Relaxed structures from a DFT study of randomly placed Ti atoms on Al sites in Al3Ti (I4/mmm); D022 structure, 3.1 per 100 lattice sites, or 4% of the Al sites

They can include metastable forms, forms that only their symmetry keeps from distorting, and reference structures, such as a clean host or a free molecule. Many lattices were held, and may come from another functional. Learned potentials proposed many of the starting structures, and made any amorphous part.

A periodic cell (138 Al and 54 Ti atoms), relaxed in PBEsol with the lattice free:
192
Lattice="-7.6651 7.6716 -8.5274 3.8348 11.5008 8.5195 11.4991 3.8396 -8.5251" pbc="T T T"
Ti 3.832 11.491 -17.026
Ti 1.922 9.593 -12.785
Ti 5.769 9.608 -12.777
Al 3.825 11.52 -12.807
Ti 5.769 13.431 -12.781
Al 3.845 15.34 -12.799
Al 7.689 7.689 -12.748
Ti 5.793 7.695 -10.653
Al -0.012 9.63 -10.673
Al 3.847 9.634 -10.665
Al 7.701 9.633 -10.682
Al 5.771 11.526 -10.653
Al 3.844 13.422 -10.66
Al 7.678 13.441 -10.662
Al 5.756 15.341 -10.659
Al 3.832 17.245 -10.659
Al 5.749 19.154 -10.653
Al 1.925 7.695 -10.637
Al 1.923 11.523 -10.649
Ti 3.861 7.74 -8.554
Ti 7.676 7.7 -8.575
Al 5.768 9.632 -8.559
Al 9.607 9.626 -8.552
Al 9.58 5.742 -8.511
Al 5.765 5.755 -8.533
Ti -3.847 7.675 -8.537
Ti -0.037 7.734 -8.545
Al -1.945 9.611 -8.542
Al 1.917 9.627 -8.541
Ti -0.003 11.504 -8.531
Ti 3.84 11.535 -8.515
Ti 7.692 11.541 -8.521
Al 1.919 13.417 -8.523
Al 5.764 13.441 -8.519
Ti 3.83 15.339 -8.523
Ti 7.683 15.349 -8.518
Al 1.914 17.249 -8.526
Al 5.758 17.243 -8.522
Ti 3.839 19.127 -8.538
Ti 7.678 19.145 -8.522
Al 5.77 21.061 -8.487
Ti 5.801 3.83 -6.378
Ti 9.55 3.834 -6.365
Al 3.845 5.746 -6.443
Al -3.827 5.755 -6.389
Al -0.011 5.77 -6.432
Al 7.668 5.774 -6.388
Al 11.497 5.75 -6.396
Al -5.747 7.674 -6.383
Al -1.925 7.696 -6.412
Al 1.923 7.694 -6.443
Al 5.751 7.671 -6.406
Al 9.595 7.668 -6.418
Al -3.84 9.601 -6.402
Al -0.004 9.617 -6.41
Al 3.854 9.618 -6.411
Al 7.666 9.604 -6.41
Al 11.502 9.596 -6.406
Al -1.926 11.522 -6.412
Al 1.921 11.522 -6.399
Al 5.763 11.523 -6.395
Al 9.588 11.509 -6.401
Al 0.01 13.418 -6.4
Al 3.842 13.432 -6.389
Al 7.675 13.431 -6.384
Al 1.918 15.343 -6.383
Al 5.757 15.342 -6.376
Al 9.599 15.333 -6.377
Al 0.004 17.251 -6.395
Al 3.84 17.25 -6.386
Al 7.675 17.256 -6.371
Al 1.914 19.161 -6.4
Al 5.761 19.163 -6.391
Al 9.602 19.183 -6.394
Al 3.844 21.043 -6.392
Al 7.67 21.076 -6.384
Al 3.819 3.833 -4.323
Al 7.66 3.844 -4.283
Al -0.004 3.851 -4.275
Ti 5.721 5.75 -4.287
Ti -1.875 5.8 -4.304
Ti 1.897 5.769 -4.295
Ti 9.591 5.761 -4.265
Al -3.807 7.693 -4.271
Al 0.012 7.703 -4.29
Al 3.821 7.677 -4.296
Al 7.657 7.675 -4.28
Ti -1.913 9.611 -4.277
Ti 1.929 9.592 -4.291
Ti 5.753 9.583 -4.278
Ti 9.578 9.571 -4.278
Ti 13.397 9.578 -4.26
Al -3.84 11.509 -4.272
Al 0.02 11.507 -4.28
Al 3.849 11.508 -4.267
Al 7.663 11.5 -4.261
Al 11.49 11.485 -4.264
Ti -1.915 13.427 -4.28
Ti 1.937 13.419 -4.261
Ti 9.587 13.399 -4.267
Al 0 15.339 -4.294
Ti 1.938 17.265 -4.251
Al 3.838 19.167 -4.26
Ti 5.757 13.433 -4.244
Al 3.84 15.338 -4.249
Al 7.67 15.325 -4.228
Al 11.507 15.33 -4.226
Ti 5.75 17.255 -4.233
Ti 9.598 17.267 -4.227
Al 7.692 19.18 -4.226
Al -1.902 3.863 -2.153
Al 3.821 5.741 -2.153
Al 0.004 5.77 -2.152
Al 5.737 7.666 -2.162
Al -0.029 1.919 -2.122
Al 3.8 1.932 -2.15
Al 1.9 3.839 -2.149
Al 5.721 3.841 -2.131
Al 7.645 5.733 -2.139
Al -1.899 7.694 -2.146
Al 1.92 7.682 -2.148
Al 9.578 7.665 -2.136
Al 0.009 9.601 -2.144
Al 3.843 9.59 -2.14
Al 7.65 9.58 -2.136
Al -1.909 11.511 -2.143
Al 1.916 11.504 -2.142
Al 5.749 11.495 -2.134
Al 9.586 11.481 -2.127
Al -3.832 13.424 -2.138
Al 0.005 13.428 -2.147
Al 3.831 13.408 -2.133
Al 7.686 13.399 -2.121
Al 11.505 13.392 -2.126
Al -1.913 15.328 -2.126
Al 1.911 15.334 -2.136
Al 5.756 15.324 -2.097
Al 9.594 15.318 -2.122
Al 13.423 15.318 -2.132
Al -3.851 17.221 -2.129
Al -0.005 17.241 -2.146
Al 3.822 17.258 -2.109
Al 7.694 17.26 -2.083
Ti 11.518 17.27 -2.143
Al 1.896 19.185 -2.149
Al 1.902 1.923 0.002
Ti 3.802 3.827 -0.014
Ti 0.009 3.859 -0.009
Al 1.912 5.75 -0.012
Al 5.734 5.751 0.01
Ti 0.012 7.678 -0.013
Ti 3.831 7.668 -0.004
Ti 7.652 7.659 -0.001
Al -1.901 9.597 -0.003
Al 1.91 9.598 -0.003
Al 5.741 9.572 0.016
Ti -0.001 11.502 -0.007
Ti 3.821 11.512 -0.006
Ti 7.661 11.491 -0.014
Al -1.903 13.417 0.004
Al 1.899 13.411 -0.004
Al 5.74 13.398 0.005
Al 9.593 13.386 0.032
Ti 0.008 15.339 -0.007
Ti 3.794 15.294 -0.003
Ti 7.697 15.276 0.036
Ti 11.516 15.345 0.018
Al -1.911 17.234 0.004
Al 1.913 17.26 -0.012
Ti 5.725 17.26 -0.011
Al 1.906 3.832 2.125
Al 3.814 5.739 2.123
Al 1.916 7.664 2.133
Ti 5.741 7.659 2.122
Al 0 9.578 2.133
Al 3.816 9.583 2.128
Al 1.897 11.485 2.135
Al 5.743 11.485 2.125
Al 0.007 13.425 2.128
Al 3.816 13.402 2.132
Al 7.662 13.404 2.134
Al 1.902 15.342 2.128
Al 5.737 15.323 2.101
Al 3.831 7.653 4.237
Al 7.652 11.494 4.248
Ti 9.565 13.415 4.248
Ti 1.899 9.557 4.262
Ti 5.739 9.566 4.251
Al 3.813 11.475 4.263
Ti 1.922 13.411 4.262
Ti 5.712 13.406 4.255
Al 5.734 11.489 6.387

A periodic cell (138 Al and 54 Ti atoms), relaxed in PBEsol with the lattice free:
192
Lattice="13.4305 -1.9145 -4.2616 -1.9147 5.75 -12.7755 5.7546 13.4095 4.2538" pbc="T T T"
Ti 11.496 3.831 -17.002
Al 9.566 3.831 -14.901
Ti 11.513 5.741 -14.902
Al 7.686 5.761 -14.916
Al 7.664 3.847 -12.774
Al 11.503 3.835 -12.784
Ti 1.935 5.744 -12.792
Ti 13.405 5.742 -12.804
Ti 5.783 5.772 -12.765
Ti 9.597 5.755 -12.783
Al 3.865 7.673 -12.791
Al 7.685 7.695 -12.782
Al 11.508 7.67 -12.808
Ti 5.761 9.593 -12.801
Ti 9.601 9.603 -12.774
Ti 13.414 9.6 -12.783
Al 11.513 11.512 -12.782
Al 15.334 11.499 -12.768
Ti 13.438 13.41 -12.768
Al 15.331 15.319 -12.76
Al 11.504 1.922 -10.675
Al 13.42 3.838 -10.658
Al 0.012 5.738 -10.654
Al 1.919 7.679 -10.66
Al 9.61 7.68 -10.653
Al 13.418 7.67 -10.664
Al 0.007 9.583 -10.653
Al 3.848 9.585 -10.658
Al 11.507 9.586 -10.652
Al 15.311 9.599 -10.652
Al 9.595 11.504 -10.651
Al 7.675 13.425 -10.658
Al 11.5 13.42 -10.656
Al 9.601 15.325 -10.659
Al 13.416 15.332 -10.65
Al 11.514 17.263 -10.654
Al 1.939 3.849 -10.637
Al 9.599 3.844 -10.647
Al 5.764 3.857 -10.643
Al 3.859 5.759 -10.648
Al 7.681 5.767 -10.646
Al 11.51 5.758 -10.64
Al 5.773 7.692 -10.642
Al 7.684 9.592 -10.642
Al 1.913 11.482 -10.645
Al 5.766 11.489 -10.642
Al 13.41 11.498 -10.646
Al 3.84 13.407 -10.64
Al 15.328 13.411 -10.619
Al 5.741 15.313 -10.644
Al 17.259 15.344 -10.622
Al 9.604 17.252 -8.552
Al 5.769 1.931 -8.495
Al 9.597 1.931 -8.52
Al 13.41 1.912 -8.526
Ti 11.518 3.822 -8.522
Ti 0.046 3.855 -8.501
Ti 3.84 3.866 -8.523
Ti 7.688 3.868 -8.515
Al 13.425 5.732 -8.528
Al 1.921 5.758 -8.522
Al 5.776 5.767 -8.509
Al 9.613 5.751 -8.517
Ti 3.841 7.681 -8.503
Ti 7.702 7.666 -8.506
Ti 11.515 7.658 -8.511
Al 1.919 9.596 -8.506
Al 5.76 9.591 -8.475
Al 9.611 9.582 -8.517
Al 13.405 9.577 -8.522
Ti 3.837 11.505 -8.502
Ti 7.706 11.504 -8.521
Ti 11.51 11.502 -8.527
Ti 15.286 11.48 -8.508
Al 5.767 13.412 -8.51
Al 9.611 13.422 -8.518
Al 13.413 13.413 -8.513
Ti 3.825 15.319 -8.471
Ti 7.681 15.339 -8.519
Ti 11.528 15.336 -8.524
Ti 15.289 15.346 -8.508
Al 5.771 17.241 -8.525
Al 9.587 0.001 -6.384
Al 13.42 -0.009 -6.397
Al 3.832 1.928 -6.393
Al 7.695 1.928 -6.4
Al 11.508 1.901 -6.389
Al 1.921 3.833 -6.395
Al 5.754 3.821 -6.407
Al 9.607 3.826 -6.394
Al 13.435 3.818 -6.39
Al 7.677 5.747 -6.372
Al 11.534 5.738 -6.393
Al 3.83 5.754 -6.387
Al 1.903 7.658 -6.399
Al 5.75 7.669 -6.359
Al 9.615 7.657 -6.367
Al 13.441 7.651 -6.399
Ti 3.811 9.611 -6.393
Al 7.684 9.581 -6.371
Al 11.524 9.573 -6.39
Al 15.352 9.576 -6.394
Al 5.781 11.506 -6.393
Al 9.622 11.497 -6.39
Al 13.411 11.489 -6.384
Al 3.835 13.392 -6.362
Al 7.697 13.418 -6.393
Al 11.514 13.421 -6.397
Al 15.336 13.412 -6.41
Al 5.771 15.339 -6.366
Al 13.411 15.347 -6.382
Al 9.627 15.357 -6.392
Al 7.674 0.015 -4.287
Ti 1.88 1.928 -4.28
Ti 5.766 1.923 -4.29
Ti 9.601 1.929 -4.263
Ti 13.432 1.901 -4.254
Al 3.808 3.81 -4.27
Al 7.693 3.835 -4.27
Al 11.528 3.824 -4.258
Ti 1.908 5.725 -4.258
Ti 5.716 5.681 -4.26
Ti 9.64 5.709 -4.268
Ti 13.442 5.741 -4.266
Al 11.525 7.65 -4.265
Al 3.829 7.661 -4.3
Al 15.368 7.653 -4.269
Ti 1.918 9.58 -4.273
Ti 5.713 9.61 -4.279
Ti 9.635 9.596 -4.277
Ti 13.439 9.556 -4.271
Al 3.822 11.507 -4.261
Al 7.698 11.482 -4.262
Al 15.352 11.481 -4.263
Ti 5.822 13.388 -4.252
Ti 9.605 13.419 -4.26
Ti 13.438 13.417 -4.266
Ti 17.253 13.408 -4.288
Ti 3.833 15.324 -4.285
Al 7.691 15.35 -4.262
Al 11.512 -0.001 -4.233
Ti 7.692 7.646 -4.244
Al 11.532 11.509 -4.24
Al 7.672 5.726 -2.163
Al 5.726 7.644 -2.171
Al 9.608 7.653 -2.161
Al 7.684 9.577 -2.159
Al 3.83 13.406 -2.151
Al 5.756 15.328 -2.161
Al 5.765 0.009 -2.131
Al 3.826 1.888 -2.149
Al 7.683 1.906 -2.14
Al 11.51 1.926 -2.131
Al 1.915 3.805 -2.128
Al 5.75 3.812 -2.147
Al 9.607 3.827 -2.136
Al 13.44 3.826 -2.129
Al 3.826 5.725 -2.141
Al 11.528 5.743 -2.139
Al 15.354 5.747 -2.136
Al 1.93 7.646 -2.139
Al 13.44 7.657 -2.137
Al 3.829 9.571 -2.124
Al 11.515 9.578 -2.141
Al 15.351 9.57 -2.132
Al 5.746 11.495 -2.131
Al 9.597 11.495 -2.142
Al 13.445 11.489 -2.136
Al 17.255 11.499 -2.128
Al 7.697 13.416 -2.122
Ti 11.513 13.423 -2.147
Al 1.897 1.906 0.022
Ti 3.847 3.811 -0.022
Al 1.937 5.736 -0.003
Al 5.75 5.733 -0.013
Al 9.592 5.747 -0.011
Ti 3.847 7.647 -0.002
Ti 7.66 7.641 -0.043
Ti 11.502 7.655 -0.026
Al 5.742 9.558 -0.006
Al 9.572 9.577 0.012
Al 13.435 9.56 -0.008
Ti 3.845 11.5 0.007
Ti 7.657 11.481 0.01
Ti 11.495 11.514 -0.009
Ti 15.337 11.489 -0.005
Al 5.741 13.42 0
Al 9.599 13.395 -0.016
Al 3.839 9.571 2.135
Al 5.752 11.487 2.147
Ti 9.58 11.5 2.128
Al 7.658 13.425 2.127

A periodic cell (138 Al and 54 Ti atoms), relaxed in PBEsol with the lattice free:
192
Lattice="-1.9208 -13.4241 -4.2533 13.4275 -1.9153 -4.2524 5.7527 -5.7493 12.7525" pbc="T T T"
Al 9.594 -15.324 -6.383
Al 7.676 -13.414 -6.378
Al 11.51 -13.407 -6.384
Al 9.587 -11.506 -6.377
Al 11.511 -9.589 -6.382
Al 7.668 -15.336 -4.257
Al 11.522 -15.329 -4.253
Ti 9.597 -13.429 -4.258
Al 3.832 -11.51 -4.25
Al 11.508 -11.516 -4.25
Ti 5.729 -9.636 -4.261
Ti 7.672 -7.681 -4.258
Ti 1.896 -13.42 -4.248
Ti 5.745 -13.418 -4.245
Ti 13.393 -13.395 -4.241
Al 7.679 -11.514 -4.248
Ti 9.631 -9.621 -4.245
Al 11.505 -7.662 -4.246
Ti 13.412 -5.756 -4.235
Ti 9.623 -5.71 -4.226
Al 11.519 -3.824 -4.244
Al 13.42 -15.336 -2.153
Al 7.68 -9.613 -2.153
Al 5.747 -7.681 -2.151
Al 3.82 -5.746 -2.155
Al 11.505 -17.258 -2.134
Al 5.757 -15.339 -2.136
Al 9.592 -15.333 -2.13
Al -0.011 -13.42 -2.096
Al 3.832 -13.432 -2.11
Al 7.678 -13.43 -2.128
Al 11.509 -13.421 -2.126
Al 1.902 -11.49 -2.103
Al 5.756 -11.523 -2.129
Al 9.596 -11.521 -2.126
Al 13.444 -11.511 -2.131
Al -0.028 -9.596 -2.127
Al 3.845 -9.607 -2.129
Al 11.521 -9.604 -2.129
Ti 1.9 -7.694 -2.118
Al 9.6 -7.678 -2.122
Al 13.449 -7.679 -2.134
Al 11.522 -5.754 -2.102
Al 7.688 -5.746 -2.119
Al 5.747 -3.807 -2.147
Al 9.605 -3.812 -2.096
Al 13.443 -3.837 -2.131
Al 7.683 -1.889 -2.125
Ti 15.313 -19.153 -0.029
Al 9.595 -17.26 -0.011
Al 13.414 -17.249 -0.019
Ti 3.872 -15.388 -0.011
Ti 7.672 -15.355 -0.012
Ti 11.514 -15.331 -0.014
Ti 1.916 -13.43 0.003
Al 5.767 -13.436 -0.008
Al 9.59 -13.427 -0.005
Al 13.43 -13.419 -0.003
Ti 3.876 -11.499 0.001
Ti 7.672 -11.504 -0.011
Ti 11.51 -11.507 0.001
Al 1.925 -9.584 -0.008
Al 5.758 -9.607 -0.015
Al 9.594 -9.6 -0.004
Al 13.446 -9.61 -0.006
Ti 0.003 -7.675 -0.009
Ti 3.845 -7.666 -0.035
Ti 7.641 -7.709 -0.03
Ti 11.543 -7.725 -0.014
Al 1.921 -5.756 -0.039
Al 13.418 -5.774 -0.008
Al 5.758 -5.739 -0.026
Ti 9.606 -5.747 0.009
Ti 15.303 -3.875 0
Ti 3.841 -3.82 -0.005
Ti 7.633 -3.799 -0.027
Ti 11.56 -3.79 -0.007
Al 1.907 -1.906 -0.025
Al 5.747 -1.908 -0.012
Al 13.424 -19.16 2.114
Al 7.685 -17.269 2.123
Al 11.513 -17.243 2.115
Al 15.326 -17.242 2.113
Al 1.91 -15.355 2.091
Al 5.767 -15.356 2.122
Al 9.592 -15.338 2.123
Al 13.419 -15.326 2.119
Al 3.847 -13.432 2.095
Al 7.678 -13.426 2.125
Al 11.507 -13.415 2.129
Al 15.34 -13.419 2.121
Al 1.924 -11.503 2.097
Al 5.764 -11.514 2.123
Al 9.587 -11.509 2.133
Al 13.427 -11.509 2.13
Al 3.836 -9.594 2.118
Al 7.669 -9.596 2.125
Al 11.512 -9.603 2.131
Al 15.347 -9.592 2.125
Al 1.928 -7.674 2.129
Al 5.751 -7.674 2.108
Al 9.591 -7.69 2.098
Al 13.431 -7.689 2.123
Al 3.825 -5.754 2.106
Al 7.666 -5.761 2.086
Al 11.521 -5.762 2.098
Al 15.338 -5.764 2.116
Al 1.917 -3.849 2.112
Al 5.754 -3.841 2.108
Al 9.599 -3.83 2.094
Al 3.819 -1.931 2.138
Al 15.326 -19.155 4.249
Al 11.533 -19.149 4.248
Ti 9.603 -17.249 4.243
Ti 17.223 -17.241 4.244
Al 3.814 -15.335 4.239
Al 15.329 -15.326 4.249
Ti 1.911 -13.424 4.218
Ti 5.739 -13.434 4.235
Al 3.836 -11.512 4.247
Ti 1.926 -9.602 4.248
Ti 17.246 -9.584 4.244
Al 3.836 -7.674 4.242
Al 15.335 -7.666 4.245
Ti 1.914 -5.759 4.248
Ti 5.753 -5.75 4.218
Ti 9.599 -5.767 4.22
Ti 13.424 -5.748 4.233
Al 7.69 -3.856 4.241
Al 3.831 -3.847 4.236
Ti 5.751 -17.255 4.261
Ti 13.425 -17.232 4.255
Al 7.685 -15.328 4.258
Al 11.508 -15.325 4.256
Ti 9.598 -13.411 4.269
Ti 13.427 -13.414 4.278
Ti 17.233 -13.415 4.258
Al 7.667 -11.51 4.263
Al 11.505 -11.499 4.269
Al 15.336 -11.498 4.264
Ti 5.76 -9.588 4.265
Ti 9.582 -9.576 4.277
Ti 13.421 -9.593 4.276
Al 7.667 -7.667 4.251
Al 11.515 -7.67 4.253
Al 9.581 -19.155 6.367
Al 11.508 -17.259 6.378
Al 3.797 -17.225 6.371
Al 7.672 -17.24 6.383
Al 5.732 -15.332 6.385
Al 9.583 -15.335 6.382
Al 13.428 -15.346 6.401
Al 3.817 -13.424 6.37
Al 7.656 -13.428 6.369
Al 11.502 -13.426 6.4
Al 15.351 -13.418 6.406
Al 5.73 -11.522 6.386
Al 9.579 -11.514 6.405
Al 13.439 -11.491 6.406
Al 17.262 -11.492 6.386
Al 3.826 -9.589 6.378
Al 7.646 -9.58 6.41
Al 11.525 -9.565 6.396
Al 15.353 -9.566 6.381
Al 17.263 -7.65 6.366
Al 5.733 -7.647 6.381
Al 9.593 -7.632 6.403
Al 13.444 -7.649 6.372
Al 3.823 -5.754 6.368
Al 7.668 -5.742 6.363
Al 11.524 -5.735 6.37
Al 5.748 -3.852 6.37
Ti 3.84 -19.159 8.5
Al 5.732 -17.246 8.494
Ti 7.675 -15.319 8.528
Al 5.729 -13.428 8.533
Al 9.582 -13.418 8.529
Ti 7.643 -11.546 8.526
Ti 11.53 -11.484 8.507
Al 5.72 -9.584 8.518
Ti 9.602 -9.571 8.474
Al 13.443 -9.566 8.512
Ti 15.349 -7.667 8.507
Ti 7.634 -7.613 8.525
Ti 11.564 -7.624 8.496
Al 5.731 -5.724 8.521
Al 9.584 -5.74 8.539
Al 5.734 -11.495 10.631
Al 7.657 -9.574 10.614
Al 5.73 -7.661 10.63
Al 9.578 -7.641 10.597
Ti 7.636 -5.714 10.638
